Relaxed crystal structures

Ta3Co2Si3 (Cmcm), relaxed in r2SCAN:
{"group": "Cmcm", "cell": {"a": 3.646, "b": 9.7, "c": 12.285}, "sites": [["Ta", "4c", 0, 0.1336, 0.25], ["Ta", "8f", 0, 0.4358, 0.1186], ["Co", "8f", 0, 0.2764, 0.5868], ["Si", "4c", 0, 0.839, 0.25], ["Si", "8f", 0, 0.1109, 0.0401]]}

Ta3Os2Si3 (Cmcm), relaxed in r2SCAN:
{"group": "Cmcm", "cell": {"a": 3.866, "b": 9.995, "c": 12.458}, "sites": [["Ta", "4c", 0, 0.137, 0.25], ["Ta", "8f", 0, 0.434, 0.1216], ["Os", "8f", 0, 0.2792, 0.5835], ["Si", "4c", 0, 0.8442, 0.25], ["Si", "8f", 0, 0.1015, 0.0442]]}

Ta3Co2Si2P (Cmcm), relaxed in r2SCAN:
{"group": "Cmcm", "cell": {"a": 3.604, "b": 9.688, "c": 12.246}, "sites": [["Ta", "4c", 0, 0.1312, 0.25], ["Ta", "8f", 0, 0.4399, 0.1206], ["Co", "8f", 0, 0.2739, 0.5935], ["P", "4c", 0, 0.8406, 0.25], ["Si", "8f", 0, 0.113, 0.038]]}

Ir5Si3 (Cmcm), relaxed in r2SCAN:
{"group": "Cmcm", "cell": {"a": 3.693, "b": 10.382, "c": 11.712}, "sites": [["Ir", "4c", 0, 0.1206, 0.25], ["Ir", "8f", 0, 0.4701, 0.1174], ["Ir", "8f", 0, 0.2583, 0.6031], ["Si", "4c", 0, 0.891, 0.25], ["Si", "8f", 0, 0.1078, 0.0434]]}

Ta3Fe2Si3 (Cmcm), relaxed in r2SCAN:
{"group": "Cmcm", "cell": {"a": 3.704, "b": 9.631, "c": 12.297}, "sites": [["Ta", "4c", 0, 0.1339, 0.25], ["Ta", "8f", 0, 0.4292, 0.1183], ["Fe", "8f", 0, 0.2786, 0.5828], ["Si", "4c", 0, 0.8362, 0.25], ["Si", "8f", 0, 0.1103, 0.0423]]}

Ta3Fe2Si3 (Cmcm), no spin, relaxed in r2SCAN:
{"group": "Cmcm", "cell": {"a": 3.699, "b": 9.647, "c": 12.258}, "sites": [["Ta", "4c", 0, 0.1338, 0.25], ["Ta", "8f", 0, 0.4286, 0.1181], ["Fe", "8f", 0, 0.2783, 0.5818], ["Si", "4c", 0, 0.8348, 0.25], ["Si", "8f", 0, 0.1101, 0.0429]]}
